Relaxed surfaces of NiWO4 (P2/c)

Miller indices refer to the conventional cell with roughly a = 4.6 Å, b = 5.7 Å, c = 4.9 Å, beta = 90.0°. A slab's termination, or an adsorbate's site, needn't be the most stable one. Unless it was free, the lattice is the bulk crystal's, which may come from another functional.

A (010) slab with NH3 added as an adsorbate (H3NNi16O64W16, net moment 2 μB), relaxed in r2SCAN+U with the first 32 atoms held:
100
Lattice="-9.8361 0 0 -4.9126 -9.2214 0 0 0 24.6957" pbc="T T F"
O -10.176 -8.051 6.151
O -5.258 -8.051 6.152
O -11.952 -5.781 6.151
O -7.034 -5.781 6.151
O -10.178 -3.44 6.152
O -5.261 -3.44 6.152
O -7.037 -1.17 6.151
O -2.118 -1.171 6.151
Ni -8.607 -4.611 6.541
Ni -3.688 -4.611 6.541
Ni -8.61 0 6.54
Ni -3.691 0 6.54
W -11.064 -6.916 7.204
W -6.146 -6.916 7.205
W -6.149 -2.304 7.204
W -1.231 -2.305 7.205
O -12.609 -7.953 7.675
O -7.69 -7.953 7.674
O -9.519 -5.879 7.675
O -4.601 -5.879 7.675
O -7.693 -3.342 7.675
O -2.776 -3.342 7.675
O -9.522 -1.269 7.675
O -4.604 -1.268 7.674
O -10.163 -7.918 8.887
O -5.245 -7.918 8.888
O -11.965 -5.915 8.887
O -7.047 -5.915 8.888
O -10.165 -3.308 8.888
O -5.247 -3.308 8.888
O -7.049 -1.305 8.887
O -2.131 -1.305 8.887
W -8.605 -6.916 9.311
W -3.687 -6.916 9.312
W -8.606 -2.308 9.311
W -3.69 -2.306 9.311
Ni -11.066 -4.607 10.201
Ni -6.146 -4.616 10.208
Ni -6.151 -0.003 10.199
Ni -1.232 -0.001 10.199
O -12.764 -8.116 10.421
O -7.845 -8.113 10.422
O -9.364 -5.718 10.424
O -4.444 -5.719 10.424
O -7.846 -3.504 10.424
O -2.93 -3.498 10.426
O -9.366 -1.112 10.424
O -4.448 -1.109 10.423
O -10.31 -8.111 11.761
O -5.383 -8.118 11.765
O -11.827 -5.712 11.765
O -6.899 -5.727 11.785
O -10.308 -3.491 11.772
O -5.384 -3.498 11.77
O -6.903 -1.112 11.778
O -1.989 -1.1 11.781
Ni -8.606 -9.219 11.99
Ni -8.601 -4.615 11.991
Ni -3.689 -4.606 11.998
Ni -8.606 -0.008 11.989
W -11.073 -6.917 12.872
W -6.143 -6.939 12.893
W -6.138 -2.307 12.89
W -1.222 -2.295 12.889
O -12.63 -7.924 13.292
O -7.717 -7.92 13.3
O -9.513 -5.919 13.301
O -4.593 -5.9 13.305
O -7.694 -3.321 13.306
O -2.781 -3.287 13.322
O -9.496 -1.31 13.315
O -4.584 -1.296 13.314
O -10.176 -7.959 14.499
O -5.226 -7.956 14.497
O -11.995 -5.891 14.506
O -7.065 -5.904 14.541
O -10.151 -3.365 14.506
O -5.219 -3.332 14.52
O -7.069 -1.281 14.527
O -2.124 -1.241 14.562
W -8.627 -6.927 14.977
W -3.712 -6.941 14.963
W -8.607 -2.334 14.985
W -3.67 -2.282 15
Ni -11.083 -4.622 15.636
Ni -6.138 -4.612 15.627
Ni -6.158 -0.005 15.638
Ni -1.289 -0.064 15.871
O -12.656 -8.074 16.036
O -7.8 -8.099 16.031
O -9.516 -5.797 16.042
O -7.713 -3.465 16.043
O -4.593 -5.817 16.063
O -2.806 -3.438 16.056
O -9.518 -1.246 16.061
O -4.589 -1.17 16.056
H -5.454 -7.373 17.327
N -5.538 -8.375 17.486
H -14.451 -8.737 17.704
H -6.161 -8.525 18.272

A (010) slab with NH3 added as an adsorbate (H3NNi16O64W16), relaxed in r2SCAN+U with the first 32 atoms held:
100
Lattice="-9.8361 0 0 -4.9126 -9.2214 0 0 0 24.6957" pbc="T T F"
O -10.176 -8.051 6.151
O -5.258 -8.051 6.152
O -11.952 -5.781 6.151
O -7.034 -5.781 6.151
O -10.178 -3.44 6.152
O -5.261 -3.44 6.152
O -7.037 -1.17 6.151
O -2.118 -1.171 6.151
Ni -8.607 -4.611 6.541
Ni -3.688 -4.611 6.541
Ni -8.61 0 6.54
Ni -3.691 0 6.54
W -11.064 -6.916 7.204
W -6.146 -6.916 7.205
W -6.149 -2.304 7.204
W -1.231 -2.305 7.205
O -12.609 -7.953 7.675
O -7.69 -7.953 7.674
O -9.519 -5.879 7.675
O -4.601 -5.879 7.675
O -7.693 -3.342 7.675
O -2.776 -3.342 7.675
O -9.522 -1.269 7.675
O -4.604 -1.268 7.674
O -10.163 -7.918 8.887
O -5.245 -7.918 8.888
O -11.965 -5.915 8.887
O -7.047 -5.915 8.888
O -10.165 -3.308 8.888
O -5.247 -3.308 8.888
O -7.049 -1.305 8.887
O -2.131 -1.305 8.887
W -8.605 -6.916 9.311
W -3.687 -6.917 9.312
W -8.607 -2.307 9.311
W -3.69 -2.307 9.312
Ni -11.067 -4.606 10.203
Ni -6.145 -4.615 10.204
Ni -6.151 -0.003 10.198
Ni -1.232 -0.001 10.202
O -12.765 -8.116 10.423
O -7.845 -8.112 10.424
O -9.366 -5.718 10.421
O -4.446 -5.722 10.426
O -7.845 -3.504 10.42
O -2.93 -3.5 10.426
O -9.366 -1.111 10.425
O -4.447 -1.107 10.423
O -10.31 -8.11 11.761
O -5.388 -8.119 11.778
O -11.833 -5.714 11.766
O -6.904 -5.728 11.779
O -10.308 -3.49 11.773
O -5.378 -3.504 11.764
O -6.9 -1.112 11.773
O -1.986 -1.1 11.785
Ni -8.605 -9.219 11.992
Ni -8.605 -4.61 11.984
Ni -3.689 -4.609 12.001
Ni -8.606 -0.009 11.994
W -11.073 -6.917 12.871
W -6.158 -6.934 12.893
W -11.055 -2.294 12.895
W -6.134 -2.31 12.882
O -12.633 -7.922 13.301
O -7.722 -7.916 13.313
O -9.523 -5.906 13.291
O -4.599 -5.919 13.317
O -7.685 -3.325 13.292
O -2.777 -3.295 13.318
O -9.489 -1.31 13.32
O -4.578 -1.296 13.306
O -5.24 -7.965 14.529
O -10.18 -7.94 14.503
O -12 -5.879 14.51
O -7.066 -5.893 14.537
O -10.146 -3.354 14.514
O -5.212 -3.334 14.51
O -7.051 -1.285 14.517
O -2.122 -1.246 14.558
W -8.64 -6.893 14.987
W -3.697 -6.933 14.974
W -8.584 -2.342 14.988
W -3.665 -2.277 14.99
Ni -11.094 -4.601 15.638
Ni -6.121 -4.612 15.624
Ni -6.147 -0.005 15.635
Ni -6.133 -9.19 15.815
O -12.645 -8.067 16.041
O -9.535 -5.758 16.038
O -7.687 -3.479 16.035
O -4.582 -1.164 16.047
O -7.838 -8.039 16.07
O -4.577 -5.808 16.067
O -2.81 -3.432 16.056
O -9.437 -1.248 16.085
H -5.382 -7.331 17.444
N -5.495 -8.336 17.555
H -14.421 -8.724 17.784
H -6.133 -8.497 18.325
